Relaxed surfaces of TcHg3Cd8Te12 (P1)

Miller indices refer to the conventional cell with roughly a = 10.3 Å, b = 8.0 Å, c = 10.3 Å, alpha = 82.6°, beta = 84.2°, gamma = 82.6°. A slab's termination, or an adsorbate's site, needn't be the most stable one. Unless it was free, the lattice is the bulk crystal's, which may come from another functional.

A (10-1) slab (32 Cd, 12 Hg, 4 Tc and 48 Te atoms), relaxed in r2SCAN+rVV10 with the first 32 atoms held:
96
Lattice="15.955 0 0 5.3207 15.0337 0 0 0 26.0023" pbc="T T F"
Cd 3.984 0.018 11.875
Te 3.937 2.845 11.869
Te 11.977 2.819 11.865
Hg 9.317 3.767 11.863
Tc 17.283 3.765 11.864
Te 17.28 6.544 11.865
Te 9.301 6.596 11.863
Cd 6.644 7.535 11.875
Cd 14.627 7.515 11.87
Te 14.638 10.336 11.865
Te 6.597 10.362 11.869
Hg 11.978 11.284 11.863
Tc 19.943 11.282 11.864
Te 11.961 14.113 11.863
Te 19.941 14.061 11.865
Cd 17.287 15.032 11.87
Te 15.977 2.84 14.127
Te 18.637 10.357 14.127
Cd 15.938 0.014 14.163
Te 7.982 2.822 14.171
Hg 5.323 3.765 14.167
Hg 13.294 3.759 14.185
Te 5.307 6.595 14.171
Te 13.295 6.589 14.176
Cd 10.632 7.515 14.171
Cd 18.599 7.531 14.163
Te 10.642 10.339 14.171
Hg 7.983 11.282 14.167
Hg 15.954 11.276 14.185
Te 7.968 14.112 14.171
Te 15.955 14.106 14.176
Cd 13.292 15.031 14.171
Te 12.049 2.9 7.035
Te 9.401 6.65 7.04
Te 14.71 10.417 7.035
Te 12.061 14.167 7.04
Te 4.052 2.903 7.067
Te 17.372 6.623 7.059
Te 6.712 10.42 7.067
Te 20.032 14.14 7.059
Hg 4.362 0.275 7.874
Hg 12.339 0.276 7.867
Cd 9.655 4.02 7.866
Hg 7.022 7.792 7.874
Hg 15 7.793 7.867
Cd 12.316 11.537 7.866
Cd 1.675 4.013 7.956
Cd 4.335 11.53 7.956
Cd 5.232 3.72 9.475
Cd 13.202 3.719 9.451
Cd 10.559 7.469 9.457
Cd 18.531 7.461 9.464
Cd 7.893 11.237 9.475
Cd 15.862 11.235 9.451
Cd 13.219 14.986 9.457
Cd 21.191 14.978 9.464
Te 7.906 2.784 9.611
Te 13.238 6.549 9.618
Te 5.259 6.553 9.626
Te 10.566 10.301 9.611
Te 7.92 14.07 9.626
Te 15.898 14.066 9.618
Te 15.874 2.777 9.698
Te 18.534 10.294 9.698
Te 3.924 2.785 16.426
Te 11.902 2.792 16.443
Te 17.223 6.551 16.416
Te 6.584 10.302 16.426
Te 14.562 10.308 16.443
Te 19.884 14.068 16.416
Te 9.273 6.573 16.465
Te 11.933 14.09 16.465
Cd 9.227 3.74 16.564
Cd 17.201 3.714 16.562
Cd 6.577 7.467 16.565
Cd 14.549 7.474 16.582
Cd 19.861 11.231 16.562
Cd 11.887 11.257 16.564
Cd 9.237 14.984 16.565
Cd 17.209 14.991 16.582
Tc 8.498 0.389 17.962
Tc 11.159 7.906 17.962
Hg 0.378 0.271 18.163
Cd 5.679 4.036 18.161
Cd 13.669 4.035 18.177
Hg 3.038 7.788 18.163
Cd 8.34 11.553 18.161
Cd 16.33 11.552 18.177
Te 8.071 2.893 18.976
Te 16.056 2.9 18.987
Te 5.423 6.661 18.992
Te 13.372 6.667 18.994
Te 10.732 10.41 18.976
Te 18.716 10.417 18.987
Te 8.083 14.178 18.992
Te 16.033 14.183 18.994

A (101) slab (32 Cd, 12 Hg, 4 Tc and 48 Te atoms), relaxed in r2SCAN+rVV10 with the first 48 atoms held:
96
Lattice="15.9515 0 0 7.9768 13.8104 0 0 0 26.676" pbc="T T F"
Hg 1.009 0.568 10.976
Tc 8.981 0.573 10.987
Cd 4.997 2.873 11.002
Cd 12.96 2.88 10.987
Cd 8.978 5.163 11.001
Cd 16.963 5.181 10.993
Tc 4.994 7.478 10.987
Hg 12.973 7.473 10.976
Cd 8.973 9.785 10.987
Cd 16.962 9.779 11.002
Cd 12.976 12.086 10.993
Cd 20.943 12.068 11.001
Te 6.367 0.573 11.909
Te 14.294 0.571 11.919
Te 10.291 2.837 11.917
Te 2.337 2.876 11.936
Te 6.302 5.209 11.916
Te 14.304 5.168 11.935
Te 10.306 7.476 11.919
Te 18.331 7.478 11.909
Te 6.304 9.742 11.917
Te 14.301 9.781 11.936
Te 10.316 12.074 11.935
Te 18.266 12.114 11.916
Hg 6.303 0.569 14.744
Hg 14.297 0.571 14.74
Cd 10.311 2.874 14.742
Cd 6.313 5.18 14.741
Hg 10.31 7.476 14.74
Hg 18.267 7.474 14.744
Cd 6.323 9.779 14.742
Cd 18.277 12.085 14.741
Cd 2.318 2.866 14.753
Cd 14.292 5.163 14.753
Cd 14.282 9.771 14.753
Cd 10.305 12.068 14.753
Te 3.644 0.564 15.699
Te 11.63 0.572 15.693
Te 7.648 2.877 15.672
Te 15.622 2.871 15.74
Te 3.656 5.167 15.688
Te 11.638 5.168 15.699
Te 7.643 7.478 15.693
Te 15.609 7.47 15.699
Te 11.634 9.777 15.74
Te 19.612 9.782 15.672
Te 7.65 12.074 15.699
Te 15.62 12.073 15.688
Hg 11.629 5.166 5.392
Hg 7.642 12.071 5.392
Hg 3.735 5.356 5.602
Hg 15.699 12.261 5.602
Cd 3.546 0.411 8.146
Cd 15.519 2.722 8.146
Cd 15.51 7.316 8.146
Cd 11.532 9.627 8.146
Te 0.781 0.218 8.196
Te 4.794 2.902 8.194
Te 12.734 2.891 8.185
Te 9.139 4.952 8.202
Te 17.078 5.029 8.185
Te 12.745 7.123 8.196
Te 8.746 9.796 8.185
Te 16.758 9.807 8.194
Te 13.091 11.934 8.185
Te 21.104 11.857 8.202
Cd 11.606 0.361 8.284
Cd 7.542 2.682 8.303
Cd 7.619 7.266 8.284
Cd 19.506 9.587 8.303
Te 8.74 0.078 8.429
Te 4.753 6.983 8.429
Tc 15.583 2.955 18.343
Tc 11.595 9.86 18.343
Cd 11.549 0.263 18.525
Cd 3.716 0.785 18.491
Cd 3.967 5.103 18.525
Cd 11.422 5.266 18.486
Cd 7.562 7.168 18.525
Cd 15.68 7.69 18.491
Cd 15.932 12.008 18.525
Cd 7.435 12.171 18.486
Hg 7.686 2.808 18.588
Hg 19.65 9.713 18.588
Te 13.185 2.906 19.121
Te 16.824 5.003 19.141
Te 9.197 9.811 19.121
Te 12.837 11.908 19.141
Te 0.83 0.886 19.208
Te 12.795 7.791 19.208
Te 8.995 0.543 19.634
Te 5.008 7.448 19.634
Te 5.052 2.831 19.727
Te 8.988 5.099 19.732
Te 17.016 9.737 19.727
Te 20.952 12.004 19.732

A (011) slab (32 Cd, 12 Hg, 4 Tc and 48 Te atoms), relaxed in r2SCAN+rVV10 with the first 44 atoms held:
96
Lattice="15.9515 0 0 -2.6644 15.7309 0 0 0 28.9847" pbc="T T F"
Cd 6.306 2.421 11.631
Cd 14.298 2.413 11.621
Cd 4.99 10.278 11.621
Cd 12.949 10.286 11.631
Te 11.635 3.303 11.891
Te 3.658 3.367 11.915
Te 2.327 11.169 11.891
Te 10.301 11.232 11.915
Tc 3.66 6.014 12.721
Hg 11.639 6.002 12.722
Hg 2.332 13.868 12.722
Tc 10.304 13.879 12.721
Te 1.047 6.896 12.991
Te 8.973 6.905 12.995
Te -0.335 14.77 12.995
Te 7.69 14.761 12.991
Hg 2.333 1.737 13.822
Hg 10.29 1.74 13.825
Hg 0.982 9.605 13.825
Hg 8.976 9.602 13.822
Te -0.334 2.648 14.1
Te 7.632 2.651 14.109
Te -1.676 10.517 14.109
Te 6.31 10.514 14.1
Cd -0.321 5.347 14.919
Cd 7.645 5.349 14.938
Cd -1.663 13.215 14.938
Cd 6.322 13.212 14.919
Te 4.969 6.238 15.162
Te 12.97 6.244 15.207
Te 3.662 14.109 15.207
Te 11.613 14.103 15.162
Cd 6.315 1.071 16.038
Cd 14.287 1.065 16.018
Cd 4.98 8.931 16.018
Cd 12.959 8.936 16.038
Te 3.661 1.978 16.309
Te 11.631 1.966 16.307
Te 2.323 9.832 16.307
Te 10.304 9.843 16.309
Cd 3.664 4.679 17.128
Cd 11.627 4.666 17.117
Cd 2.319 12.532 17.117
Cd 10.308 12.545 17.128
Te 11.581 4.206 7.474
Te 2.273 12.072 7.474
Te 2.226 0.127 8.42
Te 8.869 7.992 8.42
Hg 12.956 1.741 8.666
Hg 3.648 9.607 8.666
Cd 11.255 6.624 8.787
Cd 1.947 14.489 8.787
Te -0.369 3.778 9.46
Te 7.266 3.924 9.508
Te 6.274 11.644 9.46
Te 13.909 11.789 9.508
Cd 9.957 3.599 9.609
Cd 0.649 11.464 9.609
Cd 2 2.401 9.919
Cd 8.643 10.267 9.919
Cd 7.518 6.564 10.485
Cd -1.79 14.429 10.485
Te 4.818 7.547 10.819
Te 13.017 7.557 10.761
Te 3.709 15.422 10.761
Te 11.462 15.413 10.819
Cd -0.599 6.046 10.939
Cd 6.045 13.911 10.939
Te 1.001 5.608 17.38
Te 7.644 13.474 17.38
Te 8.911 5.462 17.459
Te -0.397 13.328 17.459
Cd 1.924 0.325 17.631
Cd 8.568 8.191 17.631
Cd 10.109 0.484 18.271
Cd 0.801 8.349 18.271
Te 7.413 1.146 18.644
Te 15.469 1.216 18.628
Te 14.057 9.012 18.644
Te 6.161 9.081 18.628
Hg 15.079 3.983 18.68
Hg 5.771 11.848 18.68
Tc 7.387 3.774 19.02
Tc -1.921 11.64 19.02
Te 12.844 5.217 19.621
Te 3.536 13.082 19.621
Te 4.87 4.529 19.661
Te 11.513 12.394 19.661
Hg 4.239 7.178 19.81
Hg 10.883 15.043 19.81
Cd 11.229 3.168 20.453
Cd 1.921 11.034 20.453
Te 11.317 0.455 20.84
Te 2.009 8.321 20.84
Te 8.636 3.806 21.246
Te -0.671 11.672 21.246
